Relaxed structures: C2/m TaSb2(001) on Pmc21 AlInN2(100) [wurtzite (11-20)]

3 cells of TaSb2(001) on 2 of AlInN2(100), with [1-30] along [01-1]; the film is strained by +4.8% and +4.6% in the plane and −3.8% along its normal. The learned potential PET-MAD placed the film on the substrate, for up to three pairs of terminations. DFT then relaxed up to 6 Å on each side of the interface, with the rest of the substrate held and the rest of the film rigid, and the same atoms of each slab alone.

The interface (24 Al, 24 In, 48 N, 24 Sb and 12 Ta atoms), relaxed in r2SCAN+rVV10:
132
Lattice="5.3682 5.7621 0 -5.3682 5.7621 0 0 0 46.08" pbc="T T F"
N 1.823 2.096 6.947
N -0.86 3.668 6.945
N 1.823 7.858 6.947
N -0.86 9.431 6.945
Al 0.074 2.176 7.26
Al -2.609 3.588 7.261
Al 2.759 3.588 7.261
Al 0.074 7.938 7.26
In -0.026 4.79 8.532
In -2.71 6.738 8.531
In 2.658 6.738 8.531
In -0.026 10.552 8.532
N -0.536 1.093 8.653
N -3.219 4.671 8.654
N 2.15 4.671 8.654
N -0.536 6.856 8.653
N 1.902 2.084 10.242
N -0.781 3.679 10.241
N 1.902 7.846 10.242
N -0.781 9.441 10.241
Al 0.015 1.969 10.29
Al -2.668 3.794 10.289
Al 2.7 3.794 10.289
Al 0.015 7.731 10.29
N -0.499 1.093 11.902
N -3.183 4.669 11.902
In 0.004 4.748 11.902
N 2.185 4.669 11.902
In -2.68 6.776 11.902
In 2.688 6.776 11.902
N -0.499 6.855 11.902
In 0.004 10.511 11.902
Al 0.011 1.957 13.546
N 1.888 2.109 13.546
N -0.796 3.653 13.546
Al -2.673 3.805 13.546
Al 2.695 3.805 13.546
Al 0.011 7.719 13.546
N 1.888 7.871 13.546
N -0.796 9.415 13.546
N -0.499 1.093 15.19
N -3.183 4.669 15.19
In 0.004 4.748 15.19
N 2.185 4.669 15.19
In -2.68 6.776 15.19
In 2.688 6.776 15.19
N -0.499 6.855 15.19
In 0.004 10.511 15.19
Al 0.011 1.957 16.834
N 1.888 2.109 16.834
N -0.796 3.653 16.834
Al -2.673 3.805 16.834
Al 2.695 3.805 16.834
Al 0.011 7.719 16.834
N 1.888 7.871 16.834
N -0.796 9.415 16.834
N -0.499 1.093 18.478
N -3.183 4.669 18.478
In 0.004 4.748 18.478
N 2.185 4.669 18.478
In -2.68 6.776 18.478
In 2.688 6.776 18.478
N -0.499 6.855 18.478
In 0.004 10.511 18.478
Al 0.011 1.957 20.122
N 1.888 2.109 20.122
N -0.796 3.653 20.122
Al -2.673 3.805 20.122
Al 2.695 3.805 20.122
Al 0.011 7.719 20.122
N 1.888 7.871 20.122
N -0.796 9.415 20.122
N -3.194 4.676 21.738
N -0.532 6.833 21.737
N -0.518 1.089 21.752
In -0.007 4.748 21.793
N 2.17 4.663 21.767
In 2.684 6.749 21.757
In -2.699 6.765 21.77
In -0.001 10.504 21.803
Al -0.009 1.998 23.332
Al -0.03 7.726 23.319
N 1.838 7.884 23.314
N 1.857 2.129 23.371
Al -2.706 3.806 23.368
Al 2.695 3.787 23.39
N -0.815 9.407 23.426
N -0.816 3.691 23.47
N -3.331 4.629 24.928
N -0.24 1.224 25.057
N 2.117 4.591 25.063
N -0.245 6.904 25.089
In -3.249 6.802 25.183
In 2.104 7.034 25.223
In -0.065 4.455 25.335
In -0.01 10.155 25.336
Ta -1.001 1.564 26.739
Ta 3.085 4.409 26.734
Ta -1.032 6.905 26.859
Sb -2.391 4.239 27.006
Sb 1.674 2.353 27.925
Sb 1.639 6.333 28.095
Sb -0.572 8.428 29.224
Sb 4.803 6.14 29.285
Sb -0.592 4.433 29.585
Ta 2.667 8.221 29.846
Ta 2.527 4.358 29.916
Ta -2.71 6.337 29.861
Sb 1.7 2.451 31.79
Sb -3.668 4.372 31.79
Sb 1.7 6.293 31.79
Sb -1.147 2.513 32.277
Sb -1.147 6.354 32.277
Sb -1.147 10.196 32.277
Ta -2.084 4.426 34.199
Ta 3.284 6.347 34.199
Ta -2.084 8.268 34.199
Sb 0.975 4.371 34.722
Sb -4.393 6.292 34.722
Sb 0.975 8.213 34.722
Sb -1.356 2.489 36.304
Sb 4.012 4.41 36.304
Sb -1.356 6.33 36.304
Ta 1.718 2.464 36.764
Ta -3.65 4.385 36.764
Ta 1.718 6.305 36.764
Sb 0.789 4.394 38.81
Sb -4.579 6.314 38.81
Sb 0.789 8.235 38.81
Sb -2.43 4.396 39.348
Sb 2.938 6.317 39.348
Sb -2.43 8.238 39.348

The strained slab of C2/m TaSb2(001) alone (24 Sb and 12 Ta atoms), relaxed in r2SCAN+rVV10:
36
Lattice="5.3682 5.7621 0 -5.3682 5.7621 0 0 0 25.6" pbc="T T F"
Ta -1.376 2.486 6.891
Sb 1.861 2.483 6.862
Sb -3.507 4.403 6.862
Ta 3.993 4.406 6.891
Ta -1.376 6.327 6.891
Sb 1.861 6.324 6.862
Sb -0.385 0.566 8.677
Sb -0.384 4.407 8.677
Sb -0.384 8.249 8.677
Ta 2.678 4.404 9.167
Ta -2.69 6.325 9.167
Ta 2.678 8.245 9.167
Sb 1.739 2.465 11.151
Sb -3.629 4.386 11.151
Sb 1.739 6.306 11.151
Sb -1.108 2.527 11.637
Sb -1.108 6.368 11.637
Sb -1.108 10.21 11.637
Ta -2.046 4.44 13.56
Ta 3.323 6.361 13.56
Ta -2.045 8.281 13.56
Sb 1.014 4.385 14.082
Sb -4.354 6.306 14.082
Sb 1.014 8.226 14.082
Sb -1.317 2.503 15.665
Sb 4.051 4.423 15.665
Sb -1.317 6.344 15.665
Ta 1.757 2.478 16.124
Ta -3.612 4.398 16.124
Ta 1.757 6.319 16.124
Sb 0.828 4.407 18.17
Sb -4.54 6.328 18.17
Sb 0.828 8.249 18.17
Sb -2.391 4.41 18.708
Sb 2.977 6.33 18.708
Sb -2.391 8.251 18.708

The interface (24 Al, 24 In, 48 N, 24 Sb and 12 Ta atoms), relaxed in r2SCAN+rVV10:
132
Lattice="5.3682 5.7621 0 -5.3682 5.7621 0 0 0 46.08" pbc="T T F"
N -0.557 1.071 7.104
N -3.243 4.695 7.106
N 2.125 4.695 7.106
In 0.07 4.851 7.143
In -2.613 6.677 7.146
In 2.756 6.677 7.146
N -0.557 6.833 7.104
In 0.07 10.613 7.143
N 1.869 2.113 8.649
N -0.814 3.653 8.649
N 1.869 7.875 8.649
N -0.813 9.415 8.649
Al -0.011 1.952 8.665
Al -2.695 3.813 8.665
Al 2.674 3.813 8.665
Al -0.011 7.714 8.665
N -0.51 1.095 10.332
N -3.193 4.669 10.333
N 2.176 4.669 10.333
In -0.009 4.753 10.329
In -2.694 6.772 10.328
In 2.675 6.772 10.328
N -0.51 6.857 10.332
In -0.009 10.515 10.329
Al 0.011 1.957 11.964
N 1.888 2.109 11.964
N -0.796 3.653 11.964
Al -2.673 3.805 11.964
Al 2.695 3.805 11.964
Al 0.011 7.719 11.964
N 1.888 7.871 11.964
N -0.796 9.415 11.964
N -0.499 1.093 13.608
N -3.183 4.669 13.608
In 0.004 4.748 13.608
N 2.185 4.669 13.608
In -2.68 6.776 13.608
In 2.688 6.776 13.608
N -0.499 6.855 13.608
In 0.004 10.511 13.608
Al 0.011 1.957 15.252
N 1.888 2.109 15.252
N -0.796 3.653 15.252
Al -2.673 3.805 15.252
Al 2.695 3.805 15.252
Al 0.011 7.719 15.252
N 1.888 7.871 15.252
N -0.796 9.415 15.252
N -0.499 1.093 16.896
N -3.183 4.669 16.896
In 0.004 4.748 16.896
N 2.185 4.669 16.896
In -2.68 6.776 16.896
In 2.688 6.776 16.896
N -0.499 6.855 16.896
In 0.004 10.511 16.896
Al 0.011 1.957 18.54
N 1.888 2.109 18.54
N -0.796 3.653 18.54
Al -2.673 3.805 18.54
Al 2.695 3.805 18.54
Al 0.011 7.719 18.54
N 1.888 7.871 18.54
N -0.796 9.415 18.54
N -0.499 1.093 20.184
N -3.183 4.669 20.184
In 0.004 4.748 20.184
N 2.185 4.669 20.184
In -2.68 6.776 20.184
In 2.688 6.776 20.184
N -0.499 6.855 20.184
In 0.004 10.511 20.184
Al 0.022 1.958 21.813
Al -2.675 3.795 21.798
Al 2.693 3.786 21.797
Al 0.012 7.729 21.808
N -0.797 9.43 21.839
N 1.905 2.083 21.862
N -0.785 3.67 21.878
N 1.899 7.856 21.851
N -0.532 1.073 23.398
N -3.277 4.683 23.37
N 2.152 4.681 23.405
N -0.505 6.84 23.389
In 2.674 6.767 23.526
In -0.069 10.494 23.547
In -0.027 4.756 23.58
In -2.679 6.754 23.562
Al 2.643 3.752 24.931
Al -0.07 1.918 25.039
Al -2.825 3.858 24.953
N 1.742 2.154 25.112
Al -0.014 7.466 25.147
N -0.856 9.249 25.126
N -0.978 3.66 25.272
N 1.917 7.841 25.256
Ta -1.091 5.175 26.719
Ta 3.327 7.573 26.787
Sb -2.827 7.39 27.125
Ta -1.079 9.651 27.133
Sb 1.775 5.304 27.242
Sb -3.652 3.981 27.628
Sb -0.562 3.578 28.954
Sb -0.468 7.528 29.014
Sb 4.739 5.81 29.06
Ta 2.599 3.565 29.461
Ta -2.727 5.737 29.528
Ta 2.551 7.561 29.539
Sb 1.642 1.777 31.45
Sb 1.642 5.618 31.45
Sb 1.642 9.459 31.45
Sb -1.205 1.839 31.937
Sb -1.205 5.68 31.937
Sb -1.205 9.521 31.937
Ta -2.142 3.752 33.86
Ta 3.226 5.673 33.86
Ta -2.143 7.593 33.86
Sb 0.917 3.697 34.382
Sb -4.451 5.617 34.382
Sb 0.917 7.538 34.382
Sb -1.414 1.814 35.964
Sb -1.414 5.656 35.964
Sb -1.414 9.497 35.964
Ta 1.66 1.789 36.424
Ta 1.66 5.631 36.424
Ta 1.66 9.472 36.424
Sb 0.731 3.719 38.47
Sb -4.637 5.64 38.47
Sb 0.731 7.56 38.47
Sb -2.488 3.722 39.008
Sb 2.88 5.642 39.008
Sb -2.488 7.563 39.008

The interface (24 Al, 24 In, 48 N, 24 Sb and 12 Ta atoms), relaxed in r2SCAN+rVV10:
132
Lattice="5.3682 5.7621 0 -5.3682 5.7621 0 0 0 46.08" pbc="T T F"
N 1.823 2.096 6.649
N -0.86 3.668 6.647
N 1.823 7.858 6.649
N -0.86 9.431 6.647
Al 0.074 2.176 6.962
Al -2.609 3.588 6.963
Al 2.759 3.588 6.963
Al 0.074 7.938 6.962
In -0.026 4.79 8.234
In -2.71 6.738 8.233
In 2.658 6.738 8.233
In -0.026 10.552 8.234
N -0.536 1.093 8.355
N -3.219 4.671 8.356
N 2.15 4.671 8.356
N -0.536 6.856 8.355
N 1.902 2.084 9.943
N -0.781 3.679 9.942
N 1.902 7.846 9.943
N -0.781 9.441 9.942
Al 0.015 1.969 9.991
Al -2.668 3.794 9.991
Al 2.7 3.794 9.991
Al 0.015 7.731 9.991
N -0.499 1.093 11.604
N -3.183 4.669 11.604
In 0.004 4.748 11.604
N 2.185 4.669 11.604
In -2.68 6.776 11.604
In 2.688 6.776 11.604
N -0.499 6.855 11.604
In 0.004 10.511 11.604
Al 0.011 1.957 13.248
N 1.888 2.109 13.248
N -0.796 3.653 13.248
Al -2.673 3.805 13.248
Al 2.695 3.805 13.248
Al 0.011 7.719 13.248
N 1.888 7.871 13.248
N -0.796 9.415 13.248
N -0.499 1.093 14.892
N -3.183 4.669 14.892
In 0.004 4.748 14.892
N 2.185 4.669 14.892
In -2.68 6.776 14.892
In 2.688 6.776 14.892
N -0.499 6.855 14.892
In 0.004 10.511 14.892
Al 0.011 1.957 16.536
N 1.888 2.109 16.536
N -0.796 3.653 16.536
Al -2.673 3.805 16.536
Al 2.695 3.805 16.536
Al 0.011 7.719 16.536
N 1.888 7.871 16.536
N -0.796 9.415 16.536
N -0.499 1.093 18.18
N -3.183 4.669 18.18
In 0.004 4.748 18.18
N 2.185 4.669 18.18
In -2.68 6.776 18.18
In 2.688 6.776 18.18
N -0.499 6.855 18.18
In 0.004 10.511 18.18
Al 0.011 1.957 19.824
N 1.888 2.109 19.824
N -0.796 3.653 19.824
Al -2.673 3.805 19.824
Al 2.695 3.805 19.824
Al 0.011 7.719 19.824
N 1.888 7.871 19.824
N -0.796 9.415 19.824
N -0.526 1.073 21.394
N -3.215 4.692 21.443
N 2.183 4.668 21.456
In 0.002 4.755 21.456
In -2.687 6.794 21.536
N -0.503 6.849 21.46
In 2.668 6.774 21.486
In -0.027 10.505 21.501
Al 0.007 1.936 22.995
Al -2.714 3.829 23.046
N -0.836 3.628 23.065
Al 2.702 3.801 23.087
Al -0.026 7.675 23.119
N 1.872 2.136 23.184
N 1.863 7.879 23.154
N -0.805 9.374 23.152
N -0.38 0.958 24.503
N 2.124 4.846 24.588
N -0.706 6.704 24.624
In 0.004 4.637 24.742
N -3.277 4.667 24.689
In 2.877 6.957 24.789
In -0.06 10.407 24.887
In -3.396 6.945 25.161
Sb -2.182 3.745 26.263
Sb 3.016 4.637 26.527
Sb -0.492 7.295 26.543
Ta 2.249 7.149 28.004
Ta -2.831 8.197 28.034
Ta -3.002 5.375 28.298
Sb 0.03 1.272 28.657
Sb 0.14 5.118 28.699
Sb 0.163 9.076 28.823
Sb 3.08 5.059 30.065
Sb -2.199 3.182 30.183
Sb -2.023 6.993 30.417
Ta 0.993 3.132 30.673
Ta 0.971 7.048 30.724
Ta -4.366 5.137 30.787
Sb 0.065 1.239 32.685
Sb 0.065 5.08 32.685
Sb 0.064 8.922 32.685
Sb 2.585 3.222 33.172
Sb -2.783 5.143 33.172
Sb 2.585 7.063 33.172
Ta 1.681 5.13 35.115
Ta -3.688 7.051 35.115
Ta 1.681 8.972 35.115
Sb -0.634 3.205 35.515
Sb 4.735 5.126 35.515
Sb -0.634 7.047 35.515
Sb 2.526 3.209 37.234
Sb -2.843 5.13 37.234
Sb 2.526 7.051 37.234
Ta 0.124 1.284 37.514
Ta 0.124 5.125 37.514
Ta 0.124 8.966 37.514
Sb 0.585 3.203 39.465
Sb 0.585 7.044 39.465
Sb 0.585 10.885 39.465

The strained slab of C2/m TaSb2(001) alone (24 Sb and 12 Ta atoms), relaxed in r2SCAN+rVV10:
36
Lattice="5.3682 5.7621 0 -5.3682 5.7621 0 0 0 26.88" pbc="T T F"
Sb 2.044 5.101 6.892
Sb -3.324 7.022 6.892
Sb 2.045 8.943 6.892
Ta 2.526 3.183 8.813
Ta -2.842 5.103 8.813
Ta 2.526 7.024 8.813
Sb 0.149 1.259 9.138
Sb 0.149 5.1 9.138
Sb 0.149 8.942 9.138
Sb -2.068 3.183 10.847
Sb 3.3 5.104 10.847
Sb -2.068 7.024 10.847
Ta 1.055 3.178 11.209
Ta -4.314 5.099 11.209
Ta 1.055 7.02 11.209
Sb 0.107 1.24 13.194
Sb 0.107 5.081 13.194
Sb 0.107 8.923 13.194
Sb 2.627 3.223 13.681
Sb -2.741 5.143 13.681
Sb 2.627 7.064 13.681
Ta 1.723 5.131 15.624
Ta -3.645 7.052 15.624
Ta 1.723 8.973 15.624
Sb -0.591 3.206 16.024
Sb 4.777 5.127 16.024
Sb -0.591 7.048 16.024
Sb 2.568 3.21 17.744
Sb -2.8 5.131 17.744
Sb 2.568 7.051 17.744
Ta 0.166 1.284 18.023
Ta 0.166 5.126 18.023
Ta 0.166 8.967 18.023
Sb 0.627 3.203 19.974
Sb -4.741 5.124 19.974
Sb 0.627 7.045 19.974
